Relaxed structures from a DFT study of these cases:
- tetrakis(dimethylamido)zirconium adsorbed on a full inhibitor layer of acetic acid (bound by AcOH → C2H3O2* + ½ H2; 5.6 per nm²) on bare TiN(100)
- the reaction [C2H3O2]* + Zr(NMe2)4 → NMe2* + [C2H3O2]Zr(NMe2)3* (Zr(NMe2)4 = tetrakis(dimethylamido)zirconium) at a full inhibitor layer of acetic acid (bound by AcOH → C2H3O2* + ½ H2; 5.6 per nm²) on bare TiN(100)
- the reaction Zr(NMe2)4 → C8H23N4Zr* + H* (by C-H scission, on the surface's metal atoms; Zr(NMe2)4 = tetrakis(dimethylamido)zirconium) at a full inhibitor layer of acetic acid (bound by AcOH → C2H3O2* + ½ H2; 5.6 per nm²) on bare TiN(100)
- tetrakis(dimethylamido)zirconium adsorbed on a full inhibitor layer of acetic acid (bound by AcOH → C2H3O2* + ½ H2; 5.6 per nm²), less one molecule per cell, on bare TiN(100)
- the reaction [C2H3O2]* + Zr(NMe2)4 → NMe2* + [C2H3O2]Zr(NMe2)3* (Zr(NMe2)4 = tetrakis(dimethylamido)zirconium) at a full inhibitor layer of acetic acid (bound by AcOH → C2H3O2* + ½ H2; 5.6 per nm²), less one molecule per cell, on bare TiN(100)

They can include metastable forms and reference structures, such as a clean host or a free molecule. Learned potentials proposed many of the starting structures, and made any amorphous part.

A slab (C26H51N84O18Ti80Zr), relaxed in r2SCAN+rVV10 with the first 80 atoms held:
260
Lattice="13.3585 0 0 0 13.3585 0 0 0 27.5" pbc="T T F"
N 0 0 6
N 6.679 0 6
Ti 4.676 0.668 6
Ti 11.355 0.668 6
N 2.672 1.336 6
N 9.351 1.336 6
Ti 0.668 2.004 6
Ti 7.347 2.004 6
N 5.343 2.672 6
N 12.023 2.672 6
Ti 3.34 3.34 6
Ti 10.019 3.34 6
N 1.336 4.008 6
N 8.015 4.008 6
Ti 6.011 4.676 6
Ti 12.691 4.676 6
N 4.008 5.343 6
N 10.687 5.343 6
Ti 2.004 6.011 6
Ti 8.683 6.011 6
N 0 6.679 6
N 6.679 6.679 6
Ti 4.676 7.347 6
Ti 11.355 7.347 6
N 2.672 8.015 6
N 9.351 8.015 6
Ti 0.668 8.683 6
Ti 7.347 8.683 6
N 5.343 9.351 6
N 12.023 9.351 6
Ti 3.34 10.019 6
Ti 10.019 10.019 6
N 1.336 10.687 6
N 8.015 10.687 6
Ti 6.011 11.355 6
Ti 12.691 11.355 6
N 4.008 12.023 6
N 10.687 12.023 6
Ti 2.004 12.691 6
Ti 8.683 12.691 6
Ti 0 0 8.112
Ti 6.679 0 8.112
N 4.676 0.668 8.112
N 11.355 0.668 8.112
Ti 2.672 1.336 8.112
Ti 9.351 1.336 8.112
N 0.668 2.004 8.112
N 7.347 2.004 8.112
Ti 5.343 2.672 8.112
Ti 12.023 2.672 8.112
N 3.34 3.34 8.112
N 10.019 3.34 8.112
Ti 1.336 4.008 8.112
Ti 8.015 4.008 8.112
N 6.011 4.676 8.112
N 12.691 4.676 8.112
Ti 4.008 5.343 8.112
Ti 10.687 5.343 8.112
N 2.004 6.011 8.112
N 8.683 6.011 8.112
Ti 0 6.679 8.112
Ti 6.679 6.679 8.112
N 4.676 7.347 8.112
N 11.355 7.347 8.112
Ti 2.672 8.015 8.112
Ti 9.351 8.015 8.112
N 0.668 8.683 8.112
N 7.347 8.683 8.112
Ti 5.343 9.351 8.112
Ti 12.023 9.351 8.112
N 3.34 10.019 8.112
N 10.019 10.019 8.112
Ti 1.336 10.687 8.112
Ti 8.015 10.687 8.112
N 6.011 11.355 8.112
N 12.691 11.355 8.112
Ti 4.008 12.023 8.112
Ti 10.687 12.023 8.112
N 2.004 12.691 8.112
N 8.683 12.691 8.112
Ti 4.677 0.67 10.221
N 9.356 1.328 10.237
Ti 0.651 2.016 10.238
Ti 7.344 1.999 10.212
N 5.346 2.671 10.243
Ti 3.346 3.341 10.221
Ti 10.044 3.343 10.225
N 8.02 4 10.247
Ti 6.009 4.677 10.201
Ti 12.69 4.656 10.243
N 4.007 5.349 10.246
Ti 1.999 6.011 10.225
Ti 8.679 6.002 10.217
N 6.675 6.681 10.247
Ti 11.363 7.339 10.225
Ti 4.664 7.358 10.217
Ti 0.669 8.694 10.229
Ti 7.349 8.683 10.222
N 12.02 9.349 10.245
N 5.341 9.353 10.248
Ti 3.339 10.025 10.231
Ti 10.013 10.013 10.234
N 1.338 10.696 10.249
Ti 6.008 11.356 10.216
Ti 12.686 11.354 10.226
Ti 2.008 12.703 10.242
Ti 8.682 12.666 10.247
N 6.683 13.355 10.249
N 0.005 0.001 10.263
Ti 11.374 0.677 10.255
N 2.668 1.343 10.262
N 12.024 2.671 10.263
N 1.339 4.009 10.26
N 10.69 5.344 10.259
N 0.002 6.675 10.261
N 2.666 8.02 10.256
N 9.352 8.007 10.251
N 8.013 10.681 10.258
N 4.006 12.027 10.257
N 10.687 12.023 10.269
Ti 9.358 1.321 12.226
N 6.015 4.675 12.236
N 6.012 11.354 12.247
N 4.672 0.701 12.285
N 0.658 1.999 12.315
N 7.368 1.975 12.286
Ti 5.362 2.676 12.339
N 9.994 3.335 12.3
N 3.382 3.356 12.275
Ti 8 3.999 12.338
Ti 4.02 5.353 12.342
N 2.021 5.996 12.285
N 8.647 5.988 12.276
Ti 6.672 6.671 12.346
N 11.373 7.349 12.293
N 4.658 7.375 12.281
Ti 9.344 7.997 12.348
N 7.348 8.648 12.283
N 0.657 8.709 12.302
Ti 5.33 9.351 12.348
Ti 12.032 9.352 12.33
N 3.343 10.027 12.348
N 9.991 10.004 12.319
Ti 1.332 10.703 12.342
N 12.693 11.358 12.276
Ti 10.689 11.987 12.347
N 2.018 12.719 12.34
Ti 13.356 13.353 12.313
N 11.358 0.656 12.381
Ti 2.685 1.349 12.37
Ti 1.352 4.001 12.363
N 12.701 4.676 12.369
Ti 10.679 5.35 12.364
Ti 0.009 6.691 12.371
Ti 2.655 8.031 12.37
Ti 7.998 10.672 12.37
Ti 4.018 12.039 12.362
N 8.687 12.681 12.393
Ti 6.688 13.354 12.35
Ti 12.024 2.685 12.588
O 2.653 1.718 14.416
O 5.679 2.825 14.393
O 1.728 3.766 14.381
O 7.693 3.824 14.379
O 4.314 5.556 14.374
O 10.39 5.64 14.369
O 6.325 6.562 14.388
O 0.33 6.84 14.387
O 9.361 7.635 14.382
O 2.338 7.856 14.403
O 5.62 9.463 14.373
O 11.768 9.504 14.371
O 7.645 10.439 14.411
O 1.32 10.975 14.393
O 4.368 12.252 14.389
O 6.368 13.269 14.378
H 10.28 1.277 14.508
N 11.758 2.774 14.506
O 10.961 11.582 14.625
O 0.16 12.841 14.846
C 2.379 2.842 14.94
H 9.684 2.903 14.919
H 12.86 4.523 14.925
C 5.254 6.182 14.942
C 9.764 6.577 14.941
C 10.534 2.214 15.029
C 6.707 3.286 14.961
C 1.345 7.32 14.971
C 6.648 9.89 14.965
C 11.079 10.344 14.989
C 5.335 12.831 14.958
C 1.118 11.991 15.083
H 9.049 13.074 15.097
C 12.332 3.728 15.443
H 9.31 9.696 15.816
H 11.541 4.19 16.043
H 2.583 13.178 15.956
H 10.617 1.974 16.096
H 13.035 3.236 16.121
H 3.922 3.564 16.128
C 8.768 13.105 16.149
C 10.321 9.876 16.188
C 2.049 12.263 16.219
H 8.208 0.678 16.324
C 2.935 3.13 16.304
H 13.135 10.077 16.344
H 2.756 11.445 16.307
H 8.07 12.271 16.283
C 9.467 6.378 16.402
C 5.053 6.545 16.386
H 4.537 7.51 16.386
C 5.241 13.045 16.445
Zr 11.866 12.958 16.413
C 6.767 3.227 16.465
H 8.859 5.476 16.496
C 1.375 7.205 16.469
C 6.694 9.699 16.457
H 4.591 0.55 16.607
H 7.181 8.739 16.644
H 10.736 8.941 16.552
H 1.811 6.231 16.709
H 6.184 2.391 16.844
H 7.803 3.157 16.793
H 2.319 3.857 16.829
H 8.94 7.231 16.822
H 3.055 2.223 16.894
H 6.347 4.153 16.87
H 4.414 5.82 16.888
H 10.398 6.205 16.945
H 6.004 6.66 16.903
H 0.364 7.234 16.872
H 1.997 7.983 16.907
H 5.687 9.655 16.867
H 7.279 10.477 16.943
H 4.784 12.189 16.937
H 6.216 13.258 16.872
H 0.987 1.174 16.973
H 10.268 10.635 16.965
N 9.903 12.985 17.031
H 1.503 12.426 17.145
C 13.187 10.295 17.411
N 12.35 1.191 17.632
H 0.882 10.192 17.709
N 12.691 11.619 17.743
C 0.391 1.519 17.819
H 0.537 2.604 17.893
H 12.626 9.512 17.941
H 10.468 1.804 18.32
H 11.705 3.077 18.318
C 9.465 12.759 18.389
C 11.524 2.006 18.494
H 8.906 11.811 18.478
H 8.787 0.197 18.736
H 0.808 1.075 18.739
H 10.308 12.715 19.08
C 12.883 11.849 19.16
H 0.585 11.741 19.439
H 12.555 12.849 19.442
H 11.739 1.817 19.559
H 12.323 11.117 19.762
